Relaxed structures from a DFT study of SiH4 adsorbed on fluorinated monoclinic HfO2(-111), with 18.3 F per nm²

They can include metastable forms and reference structures, such as a clean host or a free molecule. Learned potentials proposed many of the starting structures, and made any amorphous part.

A slab (F48H4Hf36O48Si), relaxed in r2SCAN+rVV10 with the first 48 atoms held:
137
Lattice="11.8704 0 0 -4.9449 11.0328 0 0 0 28" pbc="T T F"
F 9.338 1.95 5.002
F 3.736 5.632 5
F -1.868 9.308 5
F 6.496 1.331 5.55
F 0.893 5.012 5.549
F 7.156 8.689 5.55
F 2.478 2.905 5.79
F 8.741 6.584 5.793
F 3.136 10.257 5.793
F -0.059 2.375 5.91
F 6.208 6.051 5.912
F 0.603 9.726 5.913
F 7.902 3.656 6.112
F 2.297 7.333 6.113
F -3.308 11.009 6.113
F 10.588 0.273 6.436
F 4.982 3.952 6.436
F -0.624 7.63 6.437
O 4.238 0.622 6.831
Hf 9.644 2.478 6.787
O -1.368 4.301 6.831
Hf 4.039 6.155 6.787
O 4.898 7.978 6.832
Hf -1.566 9.832 6.787
Hf 6.326 0.195 7.047
Hf 0.721 3.875 7.045
Hf 6.986 7.552 7.046
Hf 3.796 2.488 7.232
Hf -1.809 6.166 7.234
Hf 4.457 9.844 7.234
F 8.348 0.873 7.5
F 2.743 4.551 7.499
F -2.862 8.229 7.502
Hf 0.484 0.349 7.714
Hf 6.749 4.027 7.713
Hf 1.143 7.705 7.713
F 1.806 2.053 7.871
O 5.873 2.157 7.941
F 8.072 5.729 7.873
O 0.267 5.835 7.941
F 2.467 9.407 7.875
O 6.533 9.512 7.942
O -0.677 2.062 8.205
O 5.588 5.74 8.205
O -0.017 9.419 8.206
O 8.494 3.226 8.455
O 2.889 6.904 8.455
O -2.716 10.583 8.455
O 3.812 2.911 9.169
O -1.794 6.595 9.169
O 4.472 10.268 9.181
O 6.609 0.204 9.492
O 0.995 3.878 9.471
O 7.258 7.562 9.482
O 0.21 0.251 9.818
O 6.478 3.925 9.816
O 0.871 7.608 9.815
Hf 5.504 1.972 10.091
Hf -0.102 5.649 10.085
Hf 6.16 9.331 10.102
O 4.211 0.42 10.266
Hf -0.292 2.312 10.294
O -1.397 4.097 10.256
Hf 5.972 5.99 10.294
O 4.87 7.775 10.28
Hf 0.371 9.669 10.299
O 9.632 1.684 10.539
Hf 8.532 3.472 10.509
O 4.025 5.359 10.526
Hf 2.922 7.142 10.51
O -1.575 9.041 10.538
Hf -2.679 10.826 10.514
Hf 8.352 0.126 10.736
Hf 2.738 3.808 10.71
Hf -2.865 7.487 10.712
O 1.762 1.853 10.983
O 8.022 5.532 10.981
O 2.428 9.2 10.992
O 7.249 1.9 11.35
O 1.633 5.576 11.323
O -3.961 9.261 11.335
O 4.432 2.868 11.633
O -1.175 6.534 11.633
O 5.09 10.216 11.673
O -0.253 2.581 12.345
O 0.408 9.923 12.349
O 5.995 6.219 12.35
O 2.647 0.054 12.609
O 8.916 3.741 12.596
O 3.285 7.359 12.605
O -3.234 7.293 12.848
F 0.167 0.074 12.924
O 2.369 3.631 12.85
F 6.436 3.728 12.94
F 0.819 7.409 12.932
O 3.027 10.964 12.884
Hf 1.492 1.769 13.079
Hf 7.753 5.44 13.082
Hf 2.149 9.102 13.079
F 5.484 1.236 13.315
F -0.107 4.905 13.319
F 6.183 8.55 13.307
Hf 4.437 3.292 13.576
Hf -1.165 6.958 13.571
Hf 5.127 10.643 13.624
Hf 7.525 1.909 13.719
Hf 1.923 5.593 13.749
Hf -3.668 9.255 13.754
O 9.61 1.493 13.905
O -1.574 8.834 13.933
Hf -1.41 3.315 14.024
O 4.004 5.159 13.981
Hf 4.859 6.98 14.03
Hf -0.742 10.665 14.041
F 3.944 9.111 14.31
F 3.24 1.836 14.38
F -2.354 5.496 14.38
F 0.327 2.109 14.684
F 6.606 5.815 14.691
F 1.011 9.484 14.691
F 8.312 3.38 14.893
F 2.703 7.072 14.917
F -2.837 10.72 14.921
F 5.738 2.909 15.027
F 0.162 6.556 15.015
F 6.568 10.167 14.976
F 7.282 0.811 15.241
F 1.745 4.441 15.241
F 8.094 8.078 15.238
F 4.534 0.159 15.823
F -1.11 3.794 15.825
F 5.18 7.526 15.816
H 4.572 10.973 15.946
H 2.969 9.546 17.021
Si 4.058 10.51 17.275
H 8.523 0.687 17.973
H 5.198 9.884 17.975

A slab (F48H4Hf36O48Si), relaxed in r2SCAN+rVV10 with the first 48 atoms held:
137
Lattice="11.8704 0 0 -4.9449 11.0328 0 0 0 28" pbc="T T F"
F 9.338 1.95 5.002
F 3.736 5.632 5
F -1.868 9.308 5
F 6.496 1.331 5.55
F 0.893 5.012 5.549
F 7.156 8.689 5.55
F 2.478 2.905 5.79
F 8.741 6.584 5.793
F 3.136 10.257 5.793
F -0.059 2.375 5.91
F 6.208 6.051 5.912
F 0.603 9.726 5.913
F 7.902 3.656 6.112
F 2.297 7.333 6.113
F -3.308 11.009 6.113
F 10.588 0.273 6.436
F 4.982 3.952 6.436
F -0.624 7.63 6.437
O 4.238 0.622 6.831
Hf 9.644 2.478 6.787
O -1.368 4.301 6.831
Hf 4.039 6.155 6.787
O 4.898 7.978 6.832
Hf -1.566 9.832 6.787
Hf 6.326 0.195 7.047
Hf 0.721 3.875 7.045
Hf 6.986 7.552 7.046
Hf 3.796 2.488 7.232
Hf -1.809 6.166 7.234
Hf 4.457 9.844 7.234
F 8.348 0.873 7.5
F 2.743 4.551 7.499
F -2.862 8.229 7.502
Hf 0.484 0.349 7.714
Hf 6.749 4.027 7.713
Hf 1.143 7.705 7.713
F 1.806 2.053 7.871
O 5.873 2.157 7.941
F 8.072 5.729 7.873
O 0.267 5.835 7.941
F 2.467 9.407 7.875
O 6.533 9.512 7.942
O -0.677 2.062 8.205
O 5.588 5.74 8.205
O -0.017 9.419 8.206
O 8.494 3.226 8.455
O 2.889 6.904 8.455
O -2.716 10.583 8.455
O 3.811 2.917 9.167
O -1.793 6.591 9.181
O 4.474 10.267 9.17
O 6.6 0.2 9.472
O 0.992 3.885 9.481
O 7.269 7.559 9.492
O 0.213 0.247 9.817
O 6.477 3.931 9.815
O 0.87 7.606 9.817
Hf 5.503 1.971 10.085
Hf -0.105 5.653 10.102
Hf 6.164 9.327 10.092
O 4.208 0.42 10.257
Hf -0.293 2.312 10.295
O -1.395 4.098 10.279
Hf 5.976 5.991 10.299
O 4.871 7.776 10.265
Hf 0.369 9.667 10.295
O 9.631 1.682 10.527
Hf 8.527 3.465 10.511
O 4.03 5.364 10.538
Hf 2.926 7.149 10.513
O -1.578 9.039 10.54
Hf -2.678 10.828 10.509
Hf 8.344 0.131 10.711
Hf 2.74 3.81 10.711
Hf -2.857 7.48 10.737
O 1.757 1.854 10.98
O 8.034 5.523 10.992
O 2.422 9.207 10.984
O 7.238 1.899 11.323
O 1.644 5.583 11.334
O -3.961 9.255 11.35
O 4.43 2.857 11.631
O 5.093 10.222 11.634
O -1.176 6.536 11.673
O -0.269 2.545 12.35
O 6.015 6.248 12.349
O 0.408 9.939 12.345
O 2.65 0.061 12.597
O 8.889 3.68 12.605
O 3.306 7.407 12.61
O 2.372 3.617 12.847
F 0.171 0.052 12.939
F 6.424 3.734 12.931
O -3.237 7.287 12.886
F 0.826 7.431 12.92
O 3.03 10.986 12.85
Hf 1.488 1.764 13.081
Hf 7.755 5.425 13.079
Hf 2.153 9.124 13.079
F 5.498 1.229 13.317
F -0.081 4.876 13.312
F 6.147 8.593 13.318
Hf 4.441 3.282 13.57
Hf -1.138 6.965 13.626
Hf 5.098 10.649 13.578
Hf 7.528 1.917 13.747
Hf -3.682 9.268 13.715
Hf 1.94 5.581 13.752
O 4.033 5.158 13.932
O -1.598 8.849 13.906
O 9.609 1.483 13.979
Hf -1.406 3.304 14.032
Hf 4.866 6.989 14.042
Hf -0.749 10.672 14.022
F -2.322 5.429 14.309
F 3.251 1.819 14.377
F 3.901 9.191 14.379
F 0.343 2.138 14.69
F 6.62 5.811 14.692
F 0.986 9.462 14.685
F 8.306 3.394 14.916
F 2.772 7.043 14.923
F -2.896 10.738 14.893
F 5.766 2.879 15.014
F 0.309 6.499 14.975
F 6.396 10.271 15.029
F 7.351 0.764 15.238
F 1.831 4.404 15.237
F 7.947 8.178 15.243
F 4.502 0.124 15.822
F -1.088 3.837 15.82
F 5.195 7.517 15.824
H -1.763 7.122 15.9
Si -1.903 7.565 17.319
H -1.961 9.041 17.296
H 8.726 6.957 17.836
H -0.704 7.078 18.031
